Relaxed structures: In0.125Al0.8125Ga0.0625As0.6875P0.3125/Al0.5625Ga0.4375As on GaP0.875Sb0.125(001)

Each layer is strained to the substrate's lattice, and an alloy is one quasirandom cell.

Bulk In0.125Al0.8125Ga0.0625As0.6875P0.3125, strained in its (001) plane (13 Al, 11 As, 1 Ga, 2 In and 5 P atoms), relaxed in r2SCAN+rVV10:
32
Lattice="7.805 0 0 0 7.805 0 0 0 11.5574" pbc="T T T"
Al 3.887 0.035 0.702
Al 0.002 3.921 0.735
Al 3.891 3.872 0.706
In 0.012 7.778 0.729
As 1.949 3.899 2.187
As 5.848 3.893 2.168
As 2.053 0.011 2.28
As 5.755 0.013 2.258
Al 1.967 5.837 3.644
Al 5.837 5.83 3.641
Al 1.916 1.974 3.694
Ga 5.88 1.978 3.687
As 3.902 1.971 5.112
P 7.799 1.963 5.095
As 0.006 5.844 5.072
As 3.896 5.831 5.09
Al 7.783 0.033 6.483
Al 0.018 3.871 6.521
Al 3.929 7.791 6.513
Al 3.894 3.914 6.553
P 5.853 3.982 7.838
As 1.952 0.016 7.943
P 1.965 3.886 7.923
P 5.859 7.724 7.854
In 5.797 1.96 9.332
Al 1.967 5.8 9.321
Al 5.839 5.841 9.276
Al 2.013 2.003 9.366
As 7.791 5.747 10.706
As 0.089 2.05 10.8
As 3.915 5.852 10.803
P 3.813 1.956 10.889

Bulk Al0.5625Ga0.4375As, strained in its (001) plane (9 Al, 16 As and 7 Ga atoms), relaxed in r2SCAN+rVV10:
32
Lattice="7.805 0 0 0 7.805 0 0 0 11.5761" pbc="T T T"
Al 0 3.904 0.721
Ga 3.905 3.905 0.727
Al -0.001 7.804 0.727
Al 3.904 7.804 0.731
As 1.951 0.001 2.174
As 5.854 0 2.177
As 1.948 3.9 2.168
As 5.858 3.902 2.171
Al 1.953 1.954 3.619
Ga 5.852 1.955 3.622
Ga 1.953 5.849 3.617
Ga 5.852 5.85 3.619
As 0.002 1.95 5.064
As 3.901 1.948 5.066
As 0 5.857 5.061
As 3.902 5.858 5.063
Al 3.904 0 6.513
Al 7.804 0 6.512
Ga 3.904 3.905 6.505
Ga 7.803 3.905 6.505
As 1.952 0.001 7.957
As 5.853 0.002 7.96
As 1.951 3.902 7.953
As 5.854 3.899 7.956
Al 1.951 1.952 9.404
Al 5.854 1.951 9.408
Al 1.95 5.853 9.4
Ga 5.853 5.851 9.404
As 3.902 1.949 10.855
As 0.001 1.951 10.854
As 0.002 5.854 10.851
As 3.9 5.856 10.852

A superlattice of the two layers (32 Al, 42 As, 13 Ga, 3 In and 6 P atoms), relaxed in r2SCAN:
96
Lattice="7.805 0 0 0 7.805 0 0 0 34.7023" pbc="T T T"
In 7.802 0.002 0.721
Al 3.902 3.885 0.743
Al 7.803 3.893 0.715
Al 3.91 0.017 0.752
As 1.937 3.88 2.183
As 5.866 3.896 2.184
As 2.039 0.022 2.278
As 5.774 0.008 2.294
Al 1.956 5.834 3.629
Al 1.915 1.971 3.707
Ga 5.884 1.981 3.702
Al 5.851 5.824 3.663
As 3.901 1.971 5.118
P 7.801 1.963 5.108
As 0.018 5.841 5.085
As 3.888 5.827 5.081
Al 7.785 0.031 6.487
Al 0.02 3.87 6.528
Al 3.926 7.786 6.507
Al 3.891 3.915 6.552
P 5.851 3.98 7.834
P 5.856 7.723 7.847
As 1.954 0.015 7.942
P 1.966 3.885 7.924
In 5.8 1.958 9.33
Al 1.966 5.799 9.315
Al 5.838 5.84 9.266
Al 2.012 2.003 9.362
As 7.789 5.745 10.695
As 0.093 2.047 10.8
As 3.915 5.852 10.789
P 3.812 1.958 10.88
Al 3.881 0.033 12.241
Al 3.89 3.876 12.248
Al 0.001 3.924 12.283
In 0.018 7.769 12.281
As 1.951 3.912 13.728
As 5.843 3.898 13.711
As 2.061 0.001 13.831
As 5.746 0.012 13.789
Al 1.919 1.981 15.217
Ga 5.872 1.974 15.215
Al 1.976 5.833 15.209
Al 5.824 5.838 15.178
As 3.895 1.97 16.643
P 7.8 1.957 16.6
As 7.793 5.857 16.602
As 3.911 5.838 16.663
Al 7.8 0.046 18.009
Al 7.801 3.865 18.006
Al 3.904 0.006 18.073
Ga 3.91 3.897 18.108
As 1.933 0.017 19.484
As 5.869 0.014 19.491
As 1.923 3.891 19.492
As 5.883 3.894 19.502
Al 1.947 1.954 20.945
Ga 1.934 5.854 20.922
Ga 5.869 5.856 20.928
Ga 5.859 1.954 20.952
As 0.004 1.95 22.395
As 3.9 1.95 22.384
As 0 5.863 22.386
As 3.901 5.862 22.357
Al 7.804 0.002 23.834
Ga 3.903 3.914 23.814
Ga 7.802 3.91 23.825
Al 3.904 7.802 23.822
As 1.953 0 25.267
As 5.852 0.001 25.27
As 1.952 3.905 25.268
As 5.851 3.9 25.27
Al 5.857 1.947 26.719
Al 1.948 1.95 26.713
Al 1.947 5.856 26.71
Ga 5.855 5.852 26.714
As 0.001 1.949 28.172
As 3.902 1.938 28.153
As 0.002 5.856 28.167
As 3.898 5.867 28.15
Al 0.001 3.906 29.612
Ga 3.904 3.905 29.573
Al 3.904 7.802 29.617
Al 7.804 7.801 29.625
As 1.974 3.898 31.032
As 5.833 3.905 31.032
As 1.958 7.799 31.067
As 5.847 7.801 31.07
Al 1.977 1.96 32.489
Ga 5.827 1.967 32.491
Ga 1.982 5.833 32.501
Ga 5.823 5.836 32.502
As 0.002 2.046 33.871
As -0.001 5.756 33.884
As 3.899 1.948 33.978
As 3.904 5.855 34.008
